Relaxed structures from a DFT study of these cases:
- a 2-atom Ag cluster on Pt(111)
- a single Ag adatom on Pt(111)
- a 3-atom Ag cluster on Pt(111)
- a 4-atom Ag cluster on Pt(111)
- a 5-atom Ag cluster on Pt(111)
- a 6-atom Ag cluster on Pt(111)

They can include metastable forms and reference structures, such as a clean host or a free molecule. Learned potentials proposed many of the starting structures, and made any amorphous part.

A slab (Ag6Pt64), relaxed in r2SCAN+rVV10 with the first 32 atoms held:
70
Lattice="11.1036 0 0 5.5518 9.616 0 0 0 25.3" pbc="T T F"
Pt 1.388 0.801 2
Pt 4.164 0.801 2
Pt 6.94 0.801 2
Pt 9.716 0.801 2
Pt 2.776 3.205 2
Pt 5.552 3.205 2
Pt 8.328 3.205 2
Pt 11.104 3.205 2
Pt 4.164 5.609 2
Pt 6.94 5.609 2
Pt 9.716 5.609 2
Pt 12.492 5.609 2
Pt 5.552 8.013 2
Pt 8.328 8.013 2
Pt 11.104 8.013 2
Pt 13.879 8.013 2
Pt 2.776 1.603 4.266
Pt 5.552 1.603 4.266
Pt 8.328 1.603 4.266
Pt 11.104 1.603 4.266
Pt 4.164 4.007 4.266
Pt 6.94 4.007 4.266
Pt 9.716 4.007 4.266
Pt 12.492 4.007 4.266
Pt 5.552 6.411 4.266
Pt 8.328 6.411 4.266
Pt 11.104 6.411 4.266
Pt 13.879 6.411 4.266
Pt 6.94 8.815 4.266
Pt 9.716 8.815 4.266
Pt 12.492 8.815 4.266
Pt 15.267 8.815 4.266
Pt 2.777 0.003 6.517
Pt 5.555 0.004 6.511
Pt 8.33 0.002 6.513
Pt 11.103 0.003 6.521
Pt 1.399 2.402 6.513
Pt 4.167 2.407 6.507
Pt 6.939 2.404 6.509
Pt 9.712 2.405 6.52
Pt 2.78 4.811 6.516
Pt 5.552 4.811 6.51
Pt 8.322 4.803 6.519
Pt 11.112 4.808 6.524
Pt 4.164 7.212 6.51
Pt 6.942 7.209 6.523
Pt 9.72 7.222 6.511
Pt 12.489 7.214 6.525
Pt 9.703 5.611 8.747
Pt 1.429 0.785 8.806
Pt 6.944 0.815 8.811
Pt 9.678 0.764 8.816
Pt 4.192 0.857 8.801
Pt 2.84 3.21 8.808
Pt 5.559 3.216 8.808
Pt 8.277 3.177 8.822
Pt 11.114 3.182 8.756
Pt 4.181 5.621 8.818
Pt 6.883 5.591 8.824
Pt 12.565 5.646 8.816
Pt 5.535 8.015 8.816
Pt 8.284 8.034 8.784
Pt 13.908 8.023 8.819
Pt 11.16 8.055 8.8
Ag 11.112 1.541 11.008
Ag 9.701 3.984 11.045
Ag 12.54 3.982 11.029
Ag 8.283 6.418 11.027
Ag 9.687 8.876 10.998
Ag 11.126 6.441 11.053

A slab (Ag6Pt64), relaxed in r2SCAN+rVV10 with the first 32 atoms held:
70
Lattice="11.1036 0 0 5.5518 9.616 0 0 0 25.3" pbc="T T F"
Pt 1.388 0.801 2
Pt 4.164 0.801 2
Pt 6.94 0.801 2
Pt 9.716 0.801 2
Pt 2.776 3.205 2
Pt 5.552 3.205 2
Pt 8.328 3.205 2
Pt 11.104 3.205 2
Pt 4.164 5.609 2
Pt 6.94 5.609 2
Pt 9.716 5.609 2
Pt 12.492 5.609 2
Pt 5.552 8.013 2
Pt 8.328 8.013 2
Pt 11.104 8.013 2
Pt 13.879 8.013 2
Pt 2.776 1.603 4.266
Pt 5.552 1.603 4.266
Pt 8.328 1.603 4.266
Pt 11.104 1.603 4.266
Pt 4.164 4.007 4.266
Pt 6.94 4.007 4.266
Pt 9.716 4.007 4.266
Pt 12.492 4.007 4.266
Pt 5.552 6.411 4.266
Pt 8.328 6.411 4.266
Pt 11.104 6.411 4.266
Pt 13.879 6.411 4.266
Pt 6.94 8.815 4.266
Pt 9.716 8.815 4.266
Pt 12.492 8.815 4.266
Pt 15.267 8.815 4.266
Pt 8.328 -0.001 6.528
Pt 1.402 2.402 6.51
Pt 4.176 2.408 6.524
Pt 6.939 2.406 6.528
Pt 9.73 2.413 6.502
Pt 2.786 4.814 6.519
Pt 5.559 4.809 6.533
Pt 8.319 4.829 6.51
Pt 11.109 4.822 6.51
Pt 4.168 7.219 6.533
Pt 6.923 7.203 6.539
Pt 9.71 7.214 6.512
Pt 12.5 7.222 6.525
Pt 5.565 9.599 6.509
Pt 8.326 9.611 6.512
Pt 11.096 9.612 6.513
Pt 9.757 0.832 8.74
Pt 8.374 3.227 8.74
Pt 1.395 0.801 8.814
Pt 4.107 0.774 8.791
Pt 6.945 0.805 8.784
Pt 2.785 3.212 8.816
Pt 5.515 3.246 8.832
Pt 11.186 3.254 8.788
Pt 4.171 5.615 8.824
Pt 9.718 5.617 8.814
Pt 12.501 5.615 8.816
Pt 8.306 8.002 8.81
Pt 11.051 7.979 8.791
Pt 13.895 7.963 8.833
Pt 6.941 5.634 8.875
Pt 5.573 8.004 8.875
Ag 5.398 1.569 11.015
Ag 9.851 2.484 10.991
Ag 12.385 8.7 11.015
Ag 7.151 3.811 11.051
Ag 15.203 9.097 11.051
Ag 7.815 1.308 12.234

A slab (Ag6Pt64), relaxed in RPBE with the first 32 atoms held:
70
Lattice="11.2939 0 0 5.6469 9.7808 0 0 0 25.7336" pbc="T T F"
Pt 1.412 0.815 2.034
Pt 4.235 0.815 2.034
Pt 7.059 0.815 2.034
Pt 9.883 0.815 2.034
Pt 2.824 3.26 2.034
Pt 5.647 3.26 2.034
Pt 8.471 3.26 2.034
Pt 11.294 3.26 2.034
Pt 4.235 5.705 2.034
Pt 7.059 5.705 2.034
Pt 9.883 5.705 2.034
Pt 12.706 5.705 2.034
Pt 5.647 8.15 2.034
Pt 8.471 8.15 2.034
Pt 11.294 8.15 2.034
Pt 14.117 8.15 2.034
Pt 2.824 1.631 4.339
Pt 5.647 1.631 4.339
Pt 8.471 1.631 4.339
Pt 11.294 1.631 4.339
Pt 4.235 4.076 4.339
Pt 7.059 4.076 4.339
Pt 9.883 4.076 4.339
Pt 12.706 4.076 4.339
Pt 5.647 6.521 4.339
Pt 8.471 6.521 4.339
Pt 11.294 6.521 4.339
Pt 14.117 6.521 4.339
Pt 7.059 8.966 4.339
Pt 9.883 8.966 4.339
Pt 12.706 8.966 4.339
Pt 15.529 8.966 4.339
Pt 2.824 0.007 6.633
Pt 8.471 -0.001 6.614
Pt 1.413 2.446 6.622
Pt 4.234 2.446 6.622
Pt 7.058 2.447 6.614
Pt 9.884 2.447 6.614
Pt 2.824 4.891 6.618
Pt 5.647 4.893 6.622
Pt 8.471 4.901 6.64
Pt 11.295 4.893 6.622
Pt 4.236 7.335 6.622
Pt 7.053 7.333 6.634
Pt 9.888 7.333 6.634
Pt 12.705 7.335 6.623
Pt 5.656 9.777 6.64
Pt 11.286 9.777 6.64
Pt 2.824 3.297 8.946
Pt 5.655 3.257 8.948
Pt 11.286 3.256 8.948
Pt 4.205 5.689 8.946
Pt 12.737 5.689 8.947
Pt 8.471 8.152 8.902
Pt 14.118 8.161 8.948
Pt 7.087 0.832 8.953
Pt 9.855 0.832 8.953
Pt 1.361 0.854 8.961
Pt 4.286 0.854 8.961
Pt 8.471 3.229 8.953
Pt 7.051 5.644 8.961
Pt 9.89 5.644 8.961
Pt 5.589 8.176 8.961
Pt 11.352 8.176 8.961
Ag 2.825 1.713 11.232
Ag 5.576 6.48 11.232
Ag 11.365 6.482 11.232
Ag 8.471 6.463 11.28
Ag 7.009 8.996 11.28
Ag 9.933 8.996 11.28

A slab (Ag6Pt64), relaxed in PBEsol with the first 32 atoms held:
70
Lattice="11.0829 0 0 5.5415 9.5981 0 0 0 25.2529" pbc="T T F"
Pt 1.386 0.799 1.996
Pt 4.156 0.799 1.996
Pt 6.927 0.799 1.996
Pt 9.698 0.799 1.996
Pt 2.771 3.199 1.996
Pt 5.542 3.199 1.996
Pt 8.312 3.199 1.996
Pt 11.083 3.199 1.996
Pt 4.156 5.599 1.996
Pt 6.927 5.599 1.996
Pt 9.698 5.599 1.996
Pt 12.469 5.599 1.996
Pt 5.542 7.998 1.996
Pt 8.312 7.998 1.996
Pt 11.083 7.998 1.996
Pt 13.853 7.998 1.996
Pt 2.771 1.6 4.258
Pt 5.542 1.6 4.258
Pt 8.312 1.6 4.258
Pt 11.083 1.6 4.258
Pt 4.156 4 4.258
Pt 6.927 4 4.258
Pt 9.698 4 4.258
Pt 12.469 4 4.258
Pt 5.542 6.399 4.258
Pt 8.312 6.399 4.258
Pt 11.083 6.399 4.258
Pt 13.853 6.399 4.258
Pt 6.927 8.799 4.258
Pt 9.698 8.799 4.258
Pt 12.469 8.799 4.258
Pt 15.239 8.799 4.258
Pt 2.771 0.011 6.504
Pt 1.387 2.404 6.501
Pt 4.154 2.404 6.501
Pt 6.925 2.401 6.496
Pt 9.699 2.401 6.496
Pt 2.771 4.8 6.503
Pt 5.537 4.799 6.501
Pt 8.312 4.804 6.511
Pt 11.087 4.799 6.501
Pt 4.154 7.195 6.501
Pt 6.918 7.194 6.504
Pt 9.706 7.194 6.504
Pt 12.471 7.196 6.501
Pt 5.545 9.596 6.511
Pt 11.079 9.597 6.511
Pt 13.853 9.596 6.496
Pt 8.312 7.999 8.714
Pt 1.332 0.836 8.779
Pt 4.209 0.836 8.779
Pt 6.954 0.817 8.786
Pt 9.67 0.816 8.785
Pt 2.771 3.233 8.785
Pt 5.548 3.196 8.783
Pt 8.312 3.168 8.785
Pt 11.076 3.196 8.783
Pt 6.923 5.536 8.779
Pt 9.701 5.536 8.779
Pt 4.127 5.583 8.785
Pt 12.496 5.583 8.785
Pt 5.484 8.027 8.779
Pt 11.14 8.027 8.779
Pt 13.853 8.007 8.783
Ag 2.77 1.631 10.972
Ag 5.515 6.384 10.971
Ag 8.312 6.373 11.015
Ag 11.109 6.384 10.972
Ag 6.904 8.812 11.015
Ag 9.72 8.812 11.015

A slab (Ag6Pt64), relaxed in RPBE with the first 32 atoms held:
70
Lattice="11.2939 0 0 5.6469 9.7808 0 0 0 25.7336" pbc="T T F"
Pt 1.412 0.815 2.034
Pt 4.235 0.815 2.034
Pt 7.059 0.815 2.034
Pt 9.883 0.815 2.034
Pt 2.824 3.26 2.034
Pt 5.647 3.26 2.034
Pt 8.471 3.26 2.034
Pt 11.294 3.26 2.034
Pt 4.235 5.705 2.034
Pt 7.059 5.705 2.034
Pt 9.883 5.705 2.034
Pt 12.706 5.705 2.034
Pt 5.647 8.15 2.034
Pt 8.471 8.15 2.034
Pt 11.294 8.15 2.034
Pt 14.117 8.15 2.034
Pt 2.824 1.631 4.339
Pt 5.647 1.631 4.339
Pt 8.471 1.631 4.339
Pt 11.294 1.631 4.339
Pt 4.235 4.076 4.339
Pt 7.059 4.076 4.339
Pt 9.883 4.076 4.339
Pt 12.706 4.076 4.339
Pt 5.647 6.521 4.339
Pt 8.471 6.521 4.339
Pt 11.294 6.521 4.339
Pt 14.117 6.521 4.339
Pt 7.059 8.966 4.339
Pt 9.883 8.966 4.339
Pt 12.706 8.966 4.339
Pt 15.529 8.966 4.339
Pt 2.826 0 6.617
Pt 8.471 0.001 6.638
Pt 1.42 2.446 6.616
Pt 4.25 2.449 6.633
Pt 7.059 2.446 6.638
Pt 9.892 2.451 6.614
Pt 2.832 4.896 6.619
Pt 5.654 4.888 6.637
Pt 8.463 4.909 6.615
Pt 11.298 4.898 6.616
Pt 7.044 7.328 6.642
Pt 9.883 7.338 6.617
Pt 12.715 7.347 6.633
Pt 15.53 7.344 6.637
Pt 5.659 9.766 6.615
Pt 11.287 9.777 6.62
Pt 1.426 0.816 8.944
Pt 4.187 0.796 8.944
Pt 7.061 0.817 8.924
Pt 9.927 0.842 8.892
Pt 2.829 3.269 8.948
Pt 8.515 3.286 8.892
Pt 11.365 3.302 8.948
Pt 9.889 5.719 8.944
Pt 12.715 5.706 8.948
Pt 8.458 8.144 8.941
Pt 11.253 8.119 8.945
Pt 5.612 3.301 8.985
Pt 4.243 5.711 8.951
Pt 7.064 5.731 9.007
Pt 5.671 8.143 9.007
Pt 14.135 8.101 8.986
Ag 5.514 1.599 11.24
Ag 9.972 2.498 11.216
Ag 12.612 8.867 11.24
Ag 7.277 3.896 11.275
Ag 15.483 9.246 11.275
Ag 7.938 1.323 12.682

A slab (Ag6Pt64), relaxed in PBEsol with the first 32 atoms held:
70
Lattice="11.0829 0 0 5.5415 9.5981 0 0 0 25.2529" pbc="T T F"
Pt 1.386 0.799 1.996
Pt 4.156 0.799 1.996
Pt 6.927 0.799 1.996
Pt 9.698 0.799 1.996
Pt 2.771 3.199 1.996
Pt 5.542 3.199 1.996
Pt 8.312 3.199 1.996
Pt 11.083 3.199 1.996
Pt 4.156 5.599 1.996
Pt 6.927 5.599 1.996
Pt 9.698 5.599 1.996
Pt 12.469 5.599 1.996
Pt 5.542 7.998 1.996
Pt 8.312 7.998 1.996
Pt 11.083 7.998 1.996
Pt 13.853 7.998 1.996
Pt 2.771 1.6 4.258
Pt 5.542 1.6 4.258
Pt 8.312 1.6 4.258
Pt 11.083 1.6 4.258
Pt 4.156 4 4.258
Pt 6.927 4 4.258
Pt 9.698 4 4.258
Pt 12.469 4 4.258
Pt 5.542 6.399 4.258
Pt 8.312 6.399 4.258
Pt 11.083 6.399 4.258
Pt 13.853 6.399 4.258
Pt 6.927 8.799 4.258
Pt 9.698 8.799 4.258
Pt 12.469 8.799 4.258
Pt 15.239 8.799 4.258
Pt 8.312 0 6.51
Pt 1.397 2.398 6.494
Pt 4.168 2.402 6.509
Pt 6.926 2.401 6.51
Pt 9.713 2.409 6.483
Pt 2.78 4.804 6.5
Pt 5.549 4.799 6.516
Pt 8.305 4.82 6.493
Pt 11.087 4.811 6.494
Pt 4.159 7.206 6.516
Pt 6.913 7.191 6.523
Pt 9.695 7.202 6.496
Pt 12.476 7.208 6.509
Pt 5.555 9.582 6.493
Pt 8.313 9.595 6.496
Pt 11.076 9.595 6.498
Pt 9.743 0.831 8.709
Pt 8.362 3.223 8.709
Pt 1.398 0.801 8.778
Pt 4.105 0.778 8.77
Pt 6.935 0.805 8.755
Pt 2.779 3.208 8.781
Pt 5.507 3.238 8.807
Pt 11.161 3.245 8.769
Pt 4.165 5.604 8.786
Pt 6.932 5.619 8.843
Pt 9.705 5.61 8.778
Pt 12.48 5.602 8.781
Pt 13.87 7.95 8.807
Pt 5.561 7.993 8.843
Pt 8.296 7.989 8.775
Pt 11.038 7.966 8.77
Ag 9.799 2.458 10.95
Ag 5.419 1.559 10.976
Ag 7.145 3.771 11.012
Ag 12.372 8.713 10.976
Ag 15.15 9.101 11.012
Ag 7.798 1.302 12.245
